Relaxed structures: In0.5Ga0.5As0.0625Sb0.9375/In0.3125Al0.6875As0.5625Sb0.4375 on In0.125Al0.875Sb(001)

Each layer is strained to the substrate's lattice, and an alloy is one quasirandom cell.

A superlattice of the two layers (Al18As14Ga12In18Sb34), relaxed in r2SCAN:
96
Lattice="8.7823 0 0 0 8.7823 0 0 0 36.4368" pbc="T T T"
Ga 4.303 4.296 0.671
Ga 0.069 4.38 0.745
Ga 4.217 0.094 0.774
In 0.15 0.01 0.89
Sb 6.561 4.362 2.1
Sb 6.445 0.021 2.23
Sb 2.212 4.322 2.297
As 2.33 0.097 2.405
Ga 2.249 2.145 3.826
In 6.552 2.235 3.908
In 6.507 6.54 3.858
In 2.265 6.66 3.877
Sb 0.128 2.177 5.402
Sb 4.276 2.279 5.533
Sb 8.77 6.608 5.49
Sb 4.391 6.492 5.672
In 0.042 4.362 7.149
In 0.036 0.035 7.185
In 4.361 0.039 7.207
Ga 4.334 4.341 7.19
Sb 6.488 4.293 8.732
Sb 2.282 4.393 8.847
Sb 6.593 0.108 8.854
Sb 2.194 8.778 8.961
Ga 2.221 2.231 10.396
Ga 6.546 2.23 10.394
Ga 2.232 6.551 10.41
In 6.549 6.565 10.401
Sb 8.778 2.295 11.84
Sb 4.379 2.197 11.959
Sb 0.102 6.5 11.953
Sb 4.285 6.612 12.069
In 0.101 0.049 13.517
Ga 0.026 4.356 13.472
Ga 4.373 4.369 13.491
Ga 4.282 0.052 13.566
Sb 6.505 0 15.029
As 2.277 0.128 15.046
Sb 2.193 4.283 14.998
Sb 6.601 4.397 14.958
Ga 2.224 2.116 16.544
In 2.203 6.68 16.487
In 6.589 2.217 16.707
In 6.596 6.571 16.725
Sb 0.169 2.17 18.228
Sb 4.249 2.195 18.243
Sb 0.106 6.613 18.336
Sb 4.303 6.588 18.306
Al 0.171 0.035 19.838
Al 4.252 0.012 19.777
Al 0.205 4.36 19.771
Al 4.214 4.38 19.776
Sb 6.593 4.421 21.053
Sb 6.57 8.763 21.136
As 2.246 0.03 21.268
As 2.217 4.372 21.278
Al 2.227 6.601 22.544
Al 2.295 2.194 22.645
Al 6.573 6.563 22.611
In 6.478 2.235 22.792
Sb 0.02 6.606 24.044
Sb 4.383 6.507 24.12
Sb 0.122 2.173 24.187
As 4.238 2.274 24.214
In 4.379 0.067 25.719
Al 4.279 4.3 25.652
In 0.099 4.435 25.78
In 8.773 8.735 25.86
Sb 6.462 4.355 27.238
As 2.341 4.471 27.178
As 6.536 0.028 27.338
As 2.234 8.692 27.258
Al 2.337 6.571 28.523
In 2.231 2.204 28.618
Al 6.444 6.671 28.643
Al 6.565 2.108 28.745
Sb 0.053 6.574 29.953
As 4.333 6.602 29.998
As 4.454 2.171 30.1
As 8.738 2.187 30.055
Al 4.31 4.404 31.3
Al 4.28 8.759 31.336
Al 0.137 0.083 31.394
Al 0.104 4.289 31.406
As 2.252 4.35 32.73
Sb 6.578 8.703 32.723
As 2.233 0.03 32.776
Sb 6.553 4.455 32.758
Al 2.214 6.569 34.02
Al 2.315 2.204 34.134
Al 6.572 6.597 34.311
In 6.429 2.169 34.357
Sb 0.129 2.249 35.663
Sb 0.092 6.531 35.651
Sb 4.292 6.61 35.709
As 4.199 2.171 35.772
